Relaxed structures from a DFT study of these cases:
- W on Ga's site with added F near the interface of amorphous SiO2 on amorphous InGaZnO4 (model 2)
- W on Ga's site near the interface of amorphous SiO2 on amorphous InGaZnO4 (model 2)

They can include metastable forms and reference structures, such as a clean host or a free molecule. Learned potentials proposed many of the starting structures, and made any amorphous part.

A periodic cell (FGa19In20O150Si35WZn20, charge +2), relaxed in r2SCAN:
246
Lattice="11 0 0 0 11 0 0 0 26.7144" pbc="T T T"
In -0.001 9.008 0.034
In 8.416 5.771 0.074
Zn 9.043 1.134 0.215
O 7.007 1.437 0.169
O 3.543 9.02 0.155
O 7.263 3.931 0.548
Zn 10.757 3.493 0.57
O 6.716 6.875 0.741
Zn 5.884 0.129 0.898
O 6.784 9.445 0.903
O 9.744 10.516 0.988
Ga 2.562 10.483 1.079
Zn 2.678 7.53 1.218
O 9.743 7.774 1.269
Zn 2.389 2.52 1.67
O 3.954 6.199 1.701
O 4.243 0.033 1.781
O 9.604 2.393 1.825
O 1.458 9.145 1.806
O 1.06 4.062 1.976
O 1.636 0.821 2.137
O 9.108 5.294 2.087
In 8.493 9.187 2.233
Zn 10.735 6.539 2.312
Zn 10.595 0.671 2.412
In 7.909 3.402 2.565
In 5.723 6.628 2.579
O 3.481 3.248 3.037
O 1.484 6.805 2.989
In 2.825 5.194 3.163
O 6.639 1.969 3.39
O 7.465 7.614 3.433
Ga 4.581 10.231 3.437
O 6.764 5.036 3.65
Ga 1.658 8.575 3.616
O 8.975 10.743 3.551
In 0.028 3.54 3.688
O 3.563 8.714 3.705
Ga 8.5 5.975 3.777
O 6.372 10.134 3.781
Zn 4.843 2.34 3.983
Zn 1.956 0.789 4.182
O 0.216 1.611 4.284
Ga 7.406 0.595 4.382
O 9.15 4.001 4.392
O 4.435 6.202 4.44
O 10.044 6.738 4.422
O 3.872 0.584 4.485
O 0.963 9.985 4.622
Zn 10.148 0.083 5.128
O 1.554 4.581 5.051
Zn 6.856 8.638 5.12
Ga 5.758 5.125 5.328
Ga 3.739 7.672 5.451
O 4.641 3.588 5.623
O 1.82 7.769 5.586
O 8.624 1.239 5.661
In 0.328 6.278 6.011
O 5.001 8.961 6.016
Ga 2.798 3.554 6.067
O 6.669 6.75 6.088
O 6.165 0.866 6.246
O 8.255 9.45 6.204
O 2.466 1.741 6.383
In 9.081 3.133 6.378
In 4.291 0.035 6.515
O 7.128 4.269 6.47
Ga 1.113 9.46 6.466
O 0 10.937 6.927
O 9.699 5.215 6.975
Ga 7.968 5.853 7.027
Zn 6.19 2.616 7.08
O 3.942 6.631 7.069
Zn 7.838 0.249 7.294
O 2.677 9.939 7.343
Ga 0.934 1.411 7.434
O 10.867 2.896 7.462
O 10.898 8.327 7.489
Zn 5.523 7.697 7.59
Ga 9.074 8.729 7.635
O 2.644 4.064 7.838
O 7.979 2.17 8.105
O 1.031 6.156 8.23
Ga 2.853 5.884 8.282
O 8.336 7.102 8.365
O 5.289 3.493 8.566
Zn 0.117 4.442 8.576
O 4.454 0.785 8.687
Zn 3.305 2.445 8.764
O 8.393 9.967 8.854
O 5.471 8.992 8.985
O 5.886 6.198 9.057
O 1.658 1.427 9.156
Ga 0.731 7.925 9.242
In 3.549 9.802 9.228
F 7.396 4.384 9.62
O 2.644 7.832 9.635
Ga 8.511 2.699 9.775
W 5.394 4.727 9.853
Ga 8.99 6.203 9.891
O 3.64 5.457 9.995
O 0.595 9.703 10.02
Zn 9.835 10.559 10.039
O 9.69 4.456 10.079
O 9.871 1.527 10.225
O 10.418 7.281 10.334
In 6.991 8.911 10.362
Ga 0.609 2.016 10.521
In 5.13 1.181 10.68
O 4.066 3.01 10.686
O 1.109 3.794 10.836
O 7.242 2.111 11.078
O 7.896 7.05 11.142
Ga 3.53 7.164 11.24
O 3.523 10.69 11.156
O 6.092 10.515 11.489
Ga 2.783 4.015 11.604
O 8.734 9.739 11.556
O 5.851 4.771 11.673
O 5.238 7.813 11.838
In 1.553 10.182 11.803
Zn 10.681 4.703 11.918
O 0.894 1.151 12.103
In 9.666 8 12.325
O 2.907 5.762 12.36
O 2.666 8.364 12.401
In 7.672 0.403 12.456
Zn 6.911 3.352 12.671
In 6.697 6.443 12.797
O 10.763 6.326 12.875
In 4.378 9.626 12.902
O 2.705 3.371 13.33
Zn 1.412 7.099 13.331
O 6.077 1.823 13.431
O 8.04 4.739 13.433
O 0.288 9.108 13.36
O 10.353 3.538 13.585
O 9.034 0.837 13.823
O 8.153 7.601 13.836
O 2.406 10.58 13.844
In 0.973 2.157 13.878
In 3.405 5.048 14.335
O 5.569 10.49 14.303
O 5.274 6.192 14.395
Si 9.157 4.162 14.529
Si 1.122 9.913 14.546
Si 5.561 1.033 14.781
O 0.15 0.121 15.054
Si 9.504 0.068 15.141
O 4.101 1.572 15.235
O 2.133 6.504 15.153
O 8.878 9.596 15.248
O 8.278 3.086 15.361
Si 8.149 8.173 15.361
O 4.014 8.229 15.544
O 1.633 2.641 15.694
O 9.774 5.121 15.694
Si 5.286 7.225 15.691
O 6.584 8.142 15.784
O 1.446 8.944 15.784
O 6.562 1.278 16.036
Si 2.528 7.791 16.093
Si 3.133 2.452 16.166
O 3.874 4.004 16.193
O 9.14 0.858 16.484
Si 7.965 1.959 16.479
O 8.918 7.364 16.504
O 5.063 6.243 16.95
Si 9.367 5.919 17.062
Si 4.626 4.78 17.473
O 3.102 1.934 17.669
O 2.616 7.569 17.665
O 8.155 5.189 17.848
O 5.888 3.928 17.907
O 8.002 2.548 17.972
O 10.536 6.167 18.146
O 0.71 0.784 18.426
Si 7.391 3.932 18.52
O 3.59 4.878 18.673
Si 1.975 1.773 18.814
Si 2.574 7.941 19.247
O 1.369 3.199 19.262
O 9.845 9.774 19.267
O 2.986 9.473 19.515
Si 10.825 0.052 19.589
Si 10.833 6.553 19.708
O 1.103 7.545 19.751
O 2.862 1.101 19.99
O 7.397 3.953 20.125
O 3.616 7.051 20.083
Si 3.763 5.457 20.194
O 9.888 1.132 20.374
O 9.659 7.421 20.426
O 0.103 5.158 20.502
Si 9.261 8.983 20.609
Si 2.535 10.629 20.569
Si 1.225 3.993 20.668
O 5.229 5.216 20.742
O 0.937 10.522 20.656
O 7.67 9.04 20.967
O 2.623 4.726 21.061
Si 6.494 4.465 21.377
Si 9.363 0.579 21.815
O 0.939 2.86 21.786
O 9.793 9.966 21.847
O 7.742 0.528 21.917
O 3.163 10.529 22.024
O 5.913 3.231 22.245
Si 7.21 9.999 22.226
O 7.318 5.502 22.267
O 5.618 9.862 22.314
O 10.018 1.494 22.971
Si 4.396 10.616 23.038
Si 0.441 2.248 23.185
O 4.905 1.098 23.416
O 9.606 4.966 23.401
O 8.835 7.393 23.377
Si 8.257 5.877 23.522
Si 5.343 2.628 23.612
O 7.805 9.707 23.718
O 1.383 1.203 24.02
O 3.987 3.369 24.178
O 0.465 3.459 24.244
O 0.933 5.993 24.278
Si 8.862 8.665 24.378
O 3.896 9.918 24.401
Si 10.771 4.879 24.489
O 6.489 2.82 24.76
O 3.203 7.341 24.803
O 10.294 9.196 24.833
O 7.552 5.629 24.928
Si 2.053 6.354 25.387
O 5.581 8.282 25.445
Si 4.004 8.64 25.366
Si 1.223 1.242 25.641
Si 3.484 3.514 25.703
O 8.168 8.168 25.797
O 2.758 4.943 25.914
O 10.238 4.898 26.048
O 10.807 1.801 26.209
O 2.404 2.34 26.245
O 1.546 10.781 26.253
Si 6.386 2.898 26.375
Si 6.738 8.216 26.536
O 1.302 7.121 26.605
O 4.776 3.167 26.675

A periodic cell (FGa19In20O150Si35WZn20), relaxed in r2SCAN:
246
Lattice="11 0 0 0 11 0 0 0 26.7144" pbc="T T T"
O 6.985 1.435 0.146
In 8.419 5.792 0.123
O 3.509 9.012 0.145
In 10.976 8.994 0.059
Zn 9.024 1.115 0.228
O 7.243 3.939 0.545
Zn 10.721 3.476 0.596
O 6.699 6.896 0.745
O 6.775 9.469 0.9
Zn 5.893 0.169 0.992
O 9.726 10.495 0.995
Ga 2.536 10.479 1.094
Zn 2.65 7.523 1.237
O 9.694 7.741 1.259
Zn 2.351 2.503 1.701
O 3.939 6.192 1.688
O 4.219 0.013 1.788
O 9.545 2.363 1.786
O 1.42 9.139 1.801
O 1.027 4.029 1.984
O 1.613 0.806 2.145
O 9.079 5.276 2.109
In 8.457 9.173 2.263
Zn 10.558 0.67 2.442
Zn 10.68 6.539 2.373
In 7.884 3.383 2.576
In 5.7 6.612 2.589
O 1.465 6.8 2.947
O 3.519 3.269 2.963
In 2.809 5.191 3.167
O 6.611 1.924 3.352
Ga 4.558 10.197 3.448
O 7.447 7.577 3.463
O 6.728 5.013 3.643
Ga 1.627 8.556 3.629
O 8.947 10.739 3.554
In 0.038 3.56 3.748
O 3.529 8.686 3.672
O 6.362 10.11 3.731
Ga 8.471 5.921 3.841
Zn 4.816 2.325 3.97
Zn 1.92 0.783 4.238
O 0.162 1.595 4.249
Ga 7.365 0.577 4.415
O 9.13 4.003 4.395
O 4.406 6.183 4.442
O 10.033 6.709 4.424
O 3.856 0.567 4.477
O 0.924 9.973 4.623
O 1.531 4.59 5.04
Zn 10.111 0.056 5.147
Zn 6.849 8.601 5.116
Ga 5.728 5.097 5.336
Ga 3.705 7.64 5.458
O 4.588 3.562 5.59
O 1.794 7.746 5.566
O 8.622 1.247 5.664
O 4.987 8.952 5.933
Ga 2.758 3.552 6.063
In 0.238 6.296 6.091
O 8.25 9.451 6.146
O 6.18 0.828 6.186
O 6.607 6.664 6.2
O 2.374 1.739 6.297
In 9.055 3.147 6.391
O 7.088 4.175 6.375
In 4.293 0.012 6.502
Ga 1.084 9.437 6.471
O 10.982 10.922 6.944
Zn 6.158 2.572 7.053
O 9.584 5.215 7.103
O 3.954 6.661 7.108
Zn 7.849 0.267 7.3
Ga 7.775 5.7 7.303
O 2.668 9.91 7.306
Ga 0.907 1.415 7.431
O 10.843 2.905 7.479
Zn 5.526 7.794 7.543
O 10.858 8.277 7.452
Ga 9.024 8.706 7.597
O 2.631 4.065 7.827
O 7.936 2.196 8.118
O 1.028 6.125 8.231
Ga 2.871 5.881 8.318
O 8.212 7.21 8.397
O 5.232 3.581 8.452
O 4.446 0.83 8.59
Zn 0.042 4.457 8.616
Zn 3.313 2.473 8.748
O 8.406 10.011 8.8
O 5.482 9.113 8.91
O 1.677 1.424 9.137
O 7.307 4.849 9.201
Ga 0.688 7.845 9.246
In 3.503 9.787 9.206
F 5.704 6.562 9.425
O 2.642 7.767 9.622
Ga 8.55 2.741 9.755
W 5.524 4.656 9.845
Ga 8.808 6.143 9.882
O 3.743 5.424 9.978
O 0.605 9.624 10.004
Zn 9.88 10.55 9.963
O 9.888 1.511 10.169
O 9.584 4.383 10.156
O 10.353 7.146 10.287
In 7.014 8.929 10.306
Ga 0.612 2.033 10.489
In 5.202 1.164 10.567
O 4.217 3.071 10.654
O 1.121 3.82 10.79
O 7.294 2.199 11.06
O 3.544 10.731 11.11
O 7.888 7.097 11.196
Ga 3.577 7.189 11.222
Ga 2.835 4.073 11.51
O 8.803 9.757 11.51
O 6.152 10.537 11.48
O 5.95 4.766 11.669
In 1.569 10.189 11.778
Zn 10.682 4.719 11.909
O 5.253 7.849 11.867
O 0.879 1.153 12.068
O 2.923 5.798 12.329
In 9.685 7.987 12.273
In 7.784 0.455 12.364
O 2.694 8.406 12.383
Zn 6.963 3.369 12.698
In 6.706 6.484 12.828
In 4.439 9.683 12.842
O 10.796 6.337 12.877
O 2.747 3.388 13.241
Zn 1.439 7.143 13.293
O 0.31 9.121 13.37
O 6.178 1.819 13.455
O 8.072 4.759 13.495
O 10.387 3.537 13.603
In 1.042 2.166 13.827
O 2.404 10.65 13.832
O 9.03 0.826 13.868
O 8.202 7.618 13.861
In 3.415 5.062 14.287
O 5.549 10.493 14.345
O 5.287 6.206 14.432
Si 1.145 9.942 14.537
Si 9.201 4.162 14.553
Si 5.617 1.039 14.779
O 0.173 0.134 15.082
O 2.158 6.525 15.14
Si 9.532 0.068 15.171
O 4.165 1.629 15.224
O 8.927 9.592 15.33
O 8.329 3.098 15.417
Si 8.185 8.176 15.381
O 1.689 2.698 15.644
O 4.044 8.243 15.614
O 9.831 5.115 15.726
Si 5.314 7.242 15.72
O 6.617 8.154 15.808
O 1.491 8.979 15.783
O 6.594 1.274 16.066
Si 3.178 2.491 16.137
Si 2.542 7.801 16.087
O 3.911 4.041 16.193
O 9.175 0.858 16.524
Si 7.996 1.952 16.502
O 8.923 7.347 16.539
O 5.117 6.269 16.999
Si 9.402 5.911 17.077
Si 4.662 4.799 17.471
O 3.109 1.954 17.64
O 2.579 7.552 17.667
O 5.917 3.939 17.922
O 8.212 5.169 17.891
O 8.013 2.529 18.009
O 10.573 6.177 18.162
O 0.723 0.797 18.408
Si 7.417 3.922 18.539
O 3.619 4.872 18.674
Si 1.99 1.786 18.784
Si 2.578 7.937 19.239
O 1.381 3.205 19.258
O 9.865 9.775 19.256
O 2.993 9.473 19.501
Si 10.837 0.063 19.568
Si 10.852 6.556 19.723
O 1.121 7.547 19.796
O 2.882 1.105 19.955
O 7.405 3.949 20.148
O 3.634 7.056 20.069
Si 3.779 5.461 20.186
O 9.895 1.14 20.35
O 9.672 7.427 20.432
O 0.113 5.156 20.516
Si 2.55 10.64 20.545
Si 9.276 8.991 20.6
O 0.951 10.542 20.639
Si 1.24 3.993 20.668
O 5.239 5.229 20.756
O 7.683 9.05 20.953
O 2.635 4.734 21.053
Si 6.492 4.459 21.393
Si 9.369 0.59 21.793
O 0.961 2.853 21.779
O 9.806 9.98 21.831
O 7.747 0.536 21.887
O 3.183 10.546 21.998
O 5.891 3.22 22.239
Si 7.22 10.008 22.213
O 7.303 5.488 22.302
O 5.628 9.865 22.303
O 10.015 1.512 22.945
Si 4.401 10.611 23.034
Si 0.445 2.25 23.181
O 4.915 1.087 23.424
O 9.599 4.976 23.409
O 8.809 7.403 23.374
Si 8.25 5.882 23.549
Si 5.332 2.626 23.618
O 7.825 9.73 23.699
O 1.372 1.197 24.013
O 3.968 3.356 24.169
O 0.461 3.466 24.227
O 0.924 5.991 24.273
Si 8.854 8.671 24.383
O 3.878 9.898 24.374
Si 10.763 4.879 24.502
O 6.484 2.84 24.75
O 3.199 7.333 24.788
O 10.294 9.176 24.835
O 7.564 5.646 24.961
Si 2.044 6.355 25.384
O 5.566 8.295 25.443
Si 3.986 8.636 25.368
Si 1.208 1.237 25.642
Si 3.466 3.506 25.701
O 8.141 8.2 25.788
O 2.749 4.939 25.896
O 10.229 4.888 26.053
O 10.786 1.796 26.184
O 2.386 2.337 26.229
O 1.538 10.78 26.248
Si 6.378 2.903 26.373
Si 6.718 8.238 26.545
O 1.292 7.124 26.59
O 4.764 3.163 26.656

A periodic cell (FGa19In20O150Si35WZn20, charge +1, net moment 1 μB), relaxed in r2SCAN:
246
Lattice="11 0 0 0 11 0 0 0 26.7144" pbc="T T T"
In 8.41 5.783 0.115
O 3.504 9.015 0.145
In 10.972 8.993 0.054
Zn 9.014 1.116 0.222
O 6.977 1.434 0.155
Zn 10.714 3.476 0.589
O 7.235 3.937 0.552
O 6.704 6.894 0.757
O 6.756 9.46 0.912
Zn 5.87 0.157 0.961
O 9.716 10.496 0.992
Ga 2.528 10.479 1.087
Zn 2.648 7.523 1.23
O 9.697 7.744 1.266
Zn 2.343 2.511 1.681
O 3.935 6.198 1.704
O 4.208 0.017 1.791
O 9.543 2.368 1.8
O 1.42 9.137 1.806
O 1.017 4.04 1.982
O 1.599 0.812 2.137
O 9.071 5.282 2.113
In 8.454 9.168 2.253
Zn 10.547 0.668 2.429
Zn 10.683 6.533 2.364
In 7.874 3.389 2.575
In 5.698 6.622 2.595
O 3.481 3.262 2.984
O 1.459 6.797 2.964
In 2.802 5.192 3.174
O 6.595 1.94 3.363
O 7.438 7.589 3.48
Ga 4.54 10.204 3.45
Ga 1.625 8.555 3.627
O 8.931 10.731 3.551
In 0.025 3.552 3.732
O 6.723 5.023 3.651
O 3.523 8.69 3.696
Ga 8.468 5.934 3.838
O 6.337 10.112 3.763
Zn 4.798 2.329 3.971
Zn 1.904 0.772 4.203
O 0.161 1.596 4.263
Ga 7.351 0.579 4.399
O 9.127 4.006 4.393
O 10.031 6.709 4.434
O 3.827 0.573 4.48
O 4.397 6.189 4.455
O 0.918 9.967 4.625
Zn 10.095 0.061 5.136
O 1.512 4.578 5.059
Zn 6.829 8.614 5.139
Ga 5.717 5.105 5.338
Ga 3.692 7.636 5.481
O 8.594 1.246 5.645
O 4.571 3.567 5.601
O 1.784 7.746 5.584
O 4.96 8.949 5.977
Ga 2.742 3.545 6.082
In 0.241 6.292 6.092
O 6.135 0.836 6.208
O 6.601 6.675 6.211
O 8.218 9.472 6.19
O 2.378 1.729 6.361
In 9.029 3.148 6.369
O 7.074 4.189 6.376
In 4.247 0.024 6.506
Ga 1.073 9.437 6.473
O 10.954 10.914 6.932
Zn 6.113 2.594 7.035
O 9.581 5.226 7.098
O 3.937 6.626 7.126
Zn 7.819 0.272 7.293
Ga 7.774 5.714 7.304
O 2.641 9.913 7.339
Ga 0.865 1.405 7.44
O 10.802 2.896 7.481
O 10.853 8.281 7.471
Zn 5.508 7.746 7.556
Ga 9.034 8.741 7.623
O 2.596 4.043 7.853
O 7.918 2.188 8.072
O 1.039 6.128 8.242
Ga 2.888 5.842 8.367
O 8.216 7.234 8.407
O 5.195 3.606 8.454
O 4.385 0.805 8.625
Zn 0.04 4.465 8.586
Zn 3.229 2.437 8.767
O 8.399 10.022 8.845
O 5.469 9.034 8.94
O 1.556 1.429 9.179
O 7.358 4.841 9.161
In 3.525 9.763 9.216
Ga 0.675 7.856 9.253
F 5.699 6.429 9.459
O 2.628 7.773 9.634
Ga 8.444 2.881 9.681
W 5.614 4.525 9.923
Ga 8.819 6.161 9.872
O 3.743 5.366 10.039
O 0.485 9.635 10.036
O 9.599 4.418 10.145
Zn 9.766 10.635 10.1
O 9.697 1.614 10.302
O 10.375 7.123 10.319
In 7.032 8.928 10.28
Ga 0.48 2.061 10.518
In 5.149 1.186 10.581
O 4.147 3.029 10.643
O 6.779 2.844 10.656
O 1.097 3.816 10.827
O 3.546 10.696 11.14
O 7.877 7.087 11.19
Ga 3.586 7.154 11.215
O 6.232 10.638 11.347
Ga 2.829 4.108 11.481
O 8.747 9.694 11.609
In 1.532 10.186 11.744
O 5.765 4.883 11.806
Zn 10.67 4.749 11.894
O 5.232 7.913 11.895
O 0.85 1.145 12.069
In 9.7 7.953 12.284
O 2.88 5.815 12.356
O 2.64 8.378 12.351
Zn 6.899 3.441 12.66
In 6.688 6.525 12.828
In 7.561 10.971 12.843
O 10.776 6.323 12.935
In 4.312 9.645 12.908
O 2.796 3.388 13.215
Zn 1.447 7.097 13.302
O 6.212 1.861 13.41
O 0.295 9.151 13.351
O 8.075 4.777 13.454
O 10.386 3.554 13.585
In 1.052 2.228 13.781
O 2.452 10.595 13.834
O 9.033 0.809 13.88
O 8.167 7.677 13.868
O 5.733 10.547 14.191
In 3.47 5.054 14.267
O 5.304 6.237 14.442
Si 9.199 4.185 14.526
Si 1.154 9.924 14.523
Si 5.66 1.103 14.753
O 0.211 0.131 15.085
O 2.208 6.503 15.142
Si 9.578 0.089 15.201
O 4.182 1.57 15.205
O 8.893 9.636 15.345
O 8.329 3.117 15.387
Si 8.182 8.198 15.406
O 1.717 2.679 15.607
O 4.051 8.278 15.59
O 9.82 5.134 15.706
Si 5.315 7.261 15.734
O 6.615 8.177 15.847
O 1.478 8.942 15.756
O 6.638 1.284 16.034
Si 3.196 2.467 16.119
Si 2.554 7.793 16.082
O 3.953 4.005 16.164
O 9.224 0.905 16.535
Si 8.033 1.987 16.496
O 8.952 7.37 16.534
O 5.085 6.273 16.99
Si 9.411 5.921 17.071
Si 4.661 4.79 17.462
O 3.114 1.93 17.616
O 2.602 7.568 17.659
O 5.927 3.952 17.918
O 8.205 5.196 17.874
O 8.027 2.559 17.997
O 10.585 6.17 18.151
O 0.733 0.775 18.396
Si 7.425 3.947 18.54
O 3.605 4.853 18.651
Si 1.998 1.766 18.773
O 1.387 3.185 19.243
Si 2.591 7.931 19.24
O 9.873 9.762 19.25
O 3.01 9.462 19.512
Si 10.846 0.049 19.564
Si 10.861 6.546 19.717
O 1.131 7.536 19.782
O 2.898 1.092 19.939
O 7.424 3.962 20.147
O 3.643 7.034 20.054
Si 3.778 5.439 20.168
O 9.902 1.13 20.338
O 9.681 7.416 20.425
O 0.119 5.141 20.5
Si 2.56 10.634 20.547
Si 9.282 8.98 20.597
O 0.961 10.535 20.634
Si 1.242 3.974 20.654
O 5.241 5.2 20.723
O 7.688 9.036 20.95
O 2.638 4.713 21.038
Si 6.495 4.459 21.39
Si 9.37 0.583 21.781
O 0.962 2.841 21.771
O 9.812 9.973 21.823
O 7.748 0.527 21.869
O 3.184 10.556 22.004
O 5.902 3.22 22.241
Si 7.22 10.001 22.203
O 7.286 5.502 22.3
O 5.628 9.86 22.294
O 10.012 1.505 22.935
Si 4.408 10.611 23.033
Si 0.439 2.245 23.173
O 4.929 1.084 23.425
O 9.581 4.973 23.409
O 8.805 7.404 23.38
Si 8.236 5.887 23.548
Si 5.338 2.625 23.617
O 7.821 9.732 23.694
O 1.364 1.197 24.014
O 3.969 3.35 24.169
O 0.448 3.463 24.219
O 0.91 5.99 24.276
Si 8.847 8.675 24.384
O 3.888 9.899 24.377
Si 10.749 4.875 24.496
O 6.483 2.843 24.757
O 3.183 7.337 24.79
O 10.287 9.181 24.837
O 7.548 5.652 24.961
Si 2.033 6.352 25.383
Si 3.979 8.634 25.366
O 5.556 8.278 25.452
Si 1.197 1.237 25.64
Si 3.462 3.505 25.696
O 8.135 8.209 25.794
O 2.744 4.939 25.894
O 10.218 4.883 26.051
O 10.777 1.796 26.19
O 2.377 2.338 26.232
O 1.526 10.779 26.249
Si 6.369 2.902 26.376
Si 6.712 8.232 26.548
O 1.285 7.117 26.598
O 4.755 3.161 26.661

A periodic cell (FGa19In20O150Si35WZn20, charge +2), relaxed in r2SCAN:
246
Lattice="11 0 0 0 11 0 0 0 26.7144" pbc="T T T"
In 10.993 9.021 0.03
In 8.395 5.753 0.057
Zn 9.02 1.146 0.205
O 6.982 1.429 0.179
O 3.544 9.038 0.157
O 7.256 3.924 0.546
Zn 10.738 3.496 0.587
O 6.717 6.876 0.726
Zn 5.863 0.117 0.912
O 6.781 9.446 0.898
O 9.732 10.532 0.976
Ga 2.552 10.496 1.075
Zn 2.673 7.55 1.223
O 9.755 7.798 1.28
Zn 2.373 2.553 1.661
O 3.96 6.226 1.698
O 4.219 0.054 1.797
O 9.578 2.392 1.814
O 1.444 9.166 1.806
O 1.037 4.085 1.99
O 1.605 0.849 2.112
O 9.098 5.311 2.077
In 8.501 9.213 2.224
Zn 10.747 6.516 2.269
Zn 10.566 0.7 2.403
In 7.916 3.425 2.576
In 5.732 6.659 2.565
O 3.477 3.28 3.016
O 1.484 6.815 2.966
In 2.842 5.227 3.176
O 6.629 2.018 3.422
O 7.475 7.649 3.417
Ga 4.561 10.264 3.462
O 8.968 10.781 3.549
O 6.773 5.071 3.634
Ga 1.609 8.583 3.616
In 0.073 3.58 3.745
O 3.521 8.758 3.709
Ga 8.51 6.008 3.775
O 6.361 10.182 3.759
Zn 4.822 2.378 3.989
Zn 1.937 0.765 4.109
O 0.25 1.647 4.326
Ga 7.399 0.632 4.391
O 9.172 4.025 4.396
O 4.433 6.25 4.43
O 10.059 6.741 4.426
O 3.83 0.625 4.498
O 0.923 10.009 4.616
Zn 10.147 0.119 5.13
O 1.579 4.614 5.098
Zn 6.871 8.682 5.086
Ga 5.762 5.166 5.298
Ga 3.706 7.733 5.427
O 4.645 3.637 5.624
O 1.771 7.798 5.555
O 8.628 1.276 5.668
O 6.676 6.784 6.043
O 4.999 9.032 5.97
In 0.297 6.305 6.056
Ga 2.827 3.639 6.152
O 8.245 9.479 6.208
O 6.163 0.882 6.253
In 9.108 3.178 6.388
O 7.12 4.281 6.424
In 4.262 0.079 6.528
Ga 1.082 9.462 6.469
O 2.58 1.816 6.568
O 0.007 10.965 6.937
Zn 6.226 2.647 7.026
O 9.642 5.256 7.043
O 3.892 6.768 7.047
Ga 7.882 5.856 7.089
Zn 7.859 0.295 7.3
O 2.66 9.916 7.335
O 10.954 2.966 7.394
Ga 0.945 1.43 7.45
Zn 5.54 7.769 7.482
O 10.85 8.318 7.486
Ga 9.019 8.718 7.648
O 2.809 4.158 7.928
O 8.039 2.241 8.104
O 1.055 6.142 8.211
Ga 2.926 6 8.351
O 8.218 7.143 8.403
F 5.884 5.824 8.477
Zn 0.11 4.468 8.592
O 4.428 0.668 8.696
Zn 3.3 2.392 8.705
O 5.405 3.2 8.71
O 8.362 9.995 8.852
O 5.422 8.775 9.074
O 1.636 1.436 9.188
Ga 0.656 7.853 9.249
In 3.533 9.706 9.217
O 2.595 7.734 9.633
Ga 8.498 2.789 9.798
O 7.379 4.611 9.766
W 5.545 4.509 9.923
O 4.027 5.641 9.946
Ga 8.827 6.086 9.9
O 0.552 9.629 10.037
Zn 9.827 10.57 10.031
O 9.733 4.386 10.091
O 9.835 1.535 10.248
O 10.315 7.176 10.288
In 7.012 8.904 10.373
Ga 0.575 2.018 10.547
In 5.139 1.138 10.629
O 4.126 3.05 10.703
O 1.152 3.775 10.868
O 7.205 2.13 11.069
O 3.527 10.644 11.137
O 7.847 7.048 11.177
Ga 3.606 7.123 11.245
O 6.106 10.507 11.477
O 8.745 9.726 11.55
Ga 2.806 3.945 11.667
O 5.753 4.7 11.797
In 1.553 10.156 11.786
Zn 10.703 4.694 11.913
O 5.259 7.811 11.912
O 0.907 1.132 12.111
O 2.933 5.708 12.315
In 9.659 7.961 12.29
In 7.691 0.413 12.429
O 2.676 8.324 12.365
Zn 6.893 3.331 12.737
In 6.693 6.416 12.834
O 10.78 6.313 12.863
In 4.375 9.604 12.91
Zn 1.425 7.091 13.304
O 0.294 9.081 13.342
O 2.726 3.329 13.383
O 8.055 4.722 13.435
O 6.102 1.773 13.453
O 10.367 3.523 13.593
O 9.048 0.822 13.811
O 8.175 7.575 13.847
O 2.419 10.539 13.83
In 0.962 2.123 13.9
In 3.429 5.04 14.331
O 5.561 10.45 14.324
O 5.281 6.17 14.43
Si 9.168 4.145 14.534
Si 1.127 9.881 14.529
Si 5.574 0.99 14.802
O 0.161 0.097 15.034
Si 9.513 0.053 15.131
O 2.147 6.492 15.129
O 4.121 1.548 15.257
O 8.88 9.587 15.254
O 8.275 3.07 15.357
Si 8.165 8.156 15.365
O 4.022 8.213 15.563
O 1.635 2.59 15.715
O 9.78 5.102 15.702
Si 5.295 7.212 15.719
O 6.599 8.12 15.797
O 1.446 8.92 15.774
O 6.586 1.235 16.051
Si 2.529 7.77 16.087
Si 3.143 2.431 16.174
O 3.873 3.991 16.194
O 9.171 0.856 16.473
Si 7.98 1.94 16.48
O 8.937 7.354 16.511
O 5.066 6.231 16.977
Si 9.373 5.905 17.068
Si 4.628 4.76 17.477
O 3.119 1.932 17.685
O 2.598 7.542 17.659
O 8.154 5.178 17.846
O 5.894 3.903 17.897
O 8.017 2.536 17.97
O 10.54 6.148 18.154
O 0.716 0.78 18.424
Si 7.395 3.915 18.515
O 3.594 4.851 18.68
Si 1.98 1.768 18.818
Si 2.57 7.927 19.24
O 1.371 3.193 19.266
O 9.841 9.772 19.262
O 2.982 9.461 19.501
Si 10.826 0.046 19.584
Si 10.832 6.545 19.714
O 1.102 7.535 19.758
O 2.86 1.089 19.997
O 7.395 3.937 20.12
O 3.618 7.04 20.07
Si 3.764 5.447 20.193
O 9.894 1.13 20.37
O 9.657 7.418 20.425
O 0.102 5.151 20.512
Si 9.259 8.981 20.606
O 0.935 10.505 20.648
Si 2.532 10.613 20.563
Si 1.226 3.988 20.671
O 5.232 5.213 20.742
O 7.668 9.039 20.964
O 2.623 4.723 21.064
Si 6.498 4.462 21.373
Si 9.363 0.578 21.811
O 0.942 2.855 21.787
O 9.791 9.964 21.844
O 7.741 0.529 21.909
O 3.159 10.503 22.018
O 7.331 5.506 22.246
Si 7.209 10 22.221
O 5.919 3.237 22.253
O 5.618 9.865 22.313
O 10.014 1.496 22.968
Si 4.39 10.616 23.032
Si 0.436 2.249 23.185
O 4.888 1.104 23.397
O 9.606 4.968 23.402
O 8.838 7.397 23.371
Si 8.258 5.881 23.51
Si 5.336 2.629 23.611
O 7.806 9.709 23.713
O 1.376 1.205 24.021
O 3.982 3.374 24.178
O 0.464 3.463 24.242
O 0.929 5.998 24.285
Si 8.865 8.668 24.371
O 3.896 9.928 24.402
Si 10.77 4.881 24.491
O 6.477 2.807 24.766
O 3.197 7.353 24.811
O 10.296 9.202 24.826
O 7.539 5.631 24.909
Si 2.048 6.363 25.393
O 5.579 8.29 25.442
Si 4.002 8.651 25.368
Si 1.211 1.252 25.642
Si 3.477 3.522 25.701
O 8.172 8.171 25.79
O 2.756 4.951 25.917
O 10.232 4.898 26.05
O 10.795 1.81 26.209
O 2.391 2.351 26.245
O 1.538 10.789 26.25
Si 6.371 2.89 26.381
Si 6.74 8.221 26.527
O 1.298 7.128 26.612
O 4.763 3.171 26.678
